Relaxed crystal structures

ScAlSi (I41md), relaxed in r2SCAN:
{"group": "I4_1md", "cell": {"a": 3.897, "c": 14.523}, "sites": [["Sc", "4a", 0, 0, 0], ["Al", "4a", 0, 0, 0.5863], ["Si", "4a", 0, 0, 0.4254]]}
